Relaxed structures: Ni(111) on CuAlO2(01−12) (delafossite structure)

The metal film is strained to fit the substrate, and the learned potential PET-MAD placed it. DFT then relaxed the substrate's upper half and the film's two nearest planes, with the rest of the film rigid.

The substrate's slab alone (12 Al, 12 Cu and 24 O atoms), relaxed in r2SCAN+rVV10:
48
Lattice="2.8356 5.8723 0 -5.6711 5.8723 0 0 0 27.1162" pbc="T T F"
O -2.836 3.139 5.5
O -0.001 3.139 5.5
O -2.836 9.011 5.5
Cu 0 1.36 6.016
Cu -2.836 7.232 6.016
Cu 0 7.232 6.016
Al -1.418 4.103 6.074
Al 1.417 4.103 6.074
Al -1.418 9.975 6.074
O -2.836 5.404 6.423
O 0 5.404 6.423
O -2.836 11.276 6.423
O -1.418 3.844 7.895
O 1.417 3.844 7.895
O -1.418 9.716 7.895
Al -2.836 5.018 8.34
Al 0 5.018 8.34
Al -2.836 10.89 8.34
Cu -1.418 2.053 8.383
Cu -4.253 7.926 8.383
Cu -1.418 7.926 8.383
O -4.253 6.143 8.871
O -1.418 6.143 8.871
O 1.418 6.143 8.871
O -2.836 4.543 10.214
O 0 4.543 10.214
O -2.836 10.415 10.214
Cu 0 2.759 10.691
Al -4.254 5.667 10.732
Al -1.418 5.667 10.732
Al 1.417 5.667 10.732
Cu -2.836 8.632 10.691
Cu 0 8.632 10.691
O 0 0.969 11.174
O -2.836 6.841 11.174
O 0 6.841 11.174
O -4.254 5.286 12.651
O -1.418 5.286 12.651
O 1.417 5.286 12.651
Al 0 0.713 12.997
Al -2.836 6.585 12.997
Al 0 6.585 12.997
Cu -1.418 3.457 13.057
Cu 1.417 3.457 13.057
Cu -1.418 9.329 13.057
O -1.418 1.678 13.57
O -4.254 7.55 13.57
O -1.418 7.55 13.57

The strained film alone (40 Ni atoms), relaxed in r2SCAN+rVV10:
40
Lattice="2.8356 5.8723 0 -5.6711 5.8723 0 0 0 27.1162" pbc="T T F"
Ni -0.258 0.881 15.752
Ni -0.825 3.229 15.752
Ni -3.093 3.817 15.752
Ni 0.876 4.991 15.752
Ni -1.392 5.578 15.752
Ni -3.661 6.166 15.752
Ni 0.309 7.34 15.752
Ni -1.959 7.927 15.752
Ni -4.228 8.515 15.752
Ni -2.526 10.276 15.752
Ni 0.125 2.216 17.76
Ni -2.143 2.803 17.76
Ni 1.827 3.978 17.76
Ni -0.442 4.565 17.76
Ni -2.71 5.152 17.76
Ni -4.979 5.739 17.76
Ni 1.26 6.327 17.76
Ni -1.009 6.914 17.76
Ni -3.277 7.501 17.76
Ni -1.576 9.263 17.76
Ni -1.19 1.789 19.778
Ni 0.511 3.551 19.778
Ni -1.757 4.138 19.778
Ni -4.026 4.725 19.778
Ni 2.212 5.312 19.778
Ni -0.056 5.9 19.778
Ni -2.324 6.487 19.778
Ni -4.593 7.074 19.778
Ni -0.623 8.249 19.778
Ni -2.892 8.836 19.778
Ni -0.245 0.81 21.78
Ni -0.812 3.159 21.78
Ni -3.081 3.746 21.78
Ni 0.889 4.921 21.78
Ni -1.379 5.508 21.78
Ni -3.648 6.095 21.78
Ni 0.322 7.27 21.78
Ni -1.946 7.857 21.78
Ni -4.215 8.444 21.78
Ni -2.513 10.206 21.78
